Cs2K2TiTe4 (C222)

Cs2K2TiTe4 was derived from Cs2Li2TiTe4 (C222; itself a constructed crystal) by replacing Li by K.

The geometry is from r2SCAN (our DFT code, 500 eV cutoff) under symmetry constraints. Single-point runs followed with the hybrid HSE06 (our DFT code).

Computing times, on virtual CPUs of a shared AMD EPYC server
Method | k-points | One run
r2SCAN (our DFT code) | 4×4×4 | 2.1 min on 1 CPU
MS2 (GPAW) | 4×4×4 | not given
DD-RSH-CAM (VASP) | 2×2×2 | not given
HSE06 (our DFT code) | 3×3×3 | 99 s on 2 CPUs
One run is the wall time to compute the 9-atom cell from scratch, at fixed geometry with those k-points, plus any analysis of its bands, orbitals and charges, which differs between methods. One run of DD-RSH-CAM (VASP) leaves out the run for its permittivity. Semilocal runs correct the energies, forces and stresses of HSE06 (our DFT code) for a coarse k-mesh, and a single run's time leaves them out.

A machine-learned potential finds that this structure, once disturbed, distorts and gains at least 27 meV per atom. Spin-orbit coupling is left out of the properties listed below, though the crystal holds Te. The HSE06 k-mesh is coarse, which can put its gap about 0.05 eV off.

The crystal is orthorhombic (C222). Its primitive cell in JSON:
{"lattice_angstrom": [[3.9672, -7.6973, 0.0], [3.9672, 7.6973, 0.0], [0.0, 0.0, 8.3022]], "species": ["K", "K", "Ti", "Te", "Te", "Te", "Te", "Cs", "Cs"], "fractional": [[0.0, 0.0, 0.0], [0.5, 0.5, 0.5], [0.5, 0.5, 0.0], [0.7851, 0.5763, 0.8175], [0.2149, 0.4237, 0.8175], [0.5763, 0.7851, 0.1825], [0.4237, 0.2149, 0.1825], [0.0, 0.5, 0.1932], [0.5, 0.0, 0.8068]]}

At 0 K, r2SCAN finds a vibration that is very soft or unstable.

Method | Band gap (eV) | Formation energy (eV/atom) | Volume per atom (Å³) | Long-wavelength refractive index
r2SCAN | 1.88 | −1.137 | 56.34 | 1.80
HSE06 | 2.51 | n/a | n/a | n/a

In r2SCAN the gap is nearly direct; the valence edge is mainly Te p; the conduction edge is mainly Ti d. Local-orbital LDA in the program SIESTA disagrees on the volume per atom, giving 45.94 Å³. The hybrid DD-RSH-CAM in the program VASP disagrees on the band gap, giving 3.75 eV. OFR2 in the program VASP has no result, as it failed a test of convergence.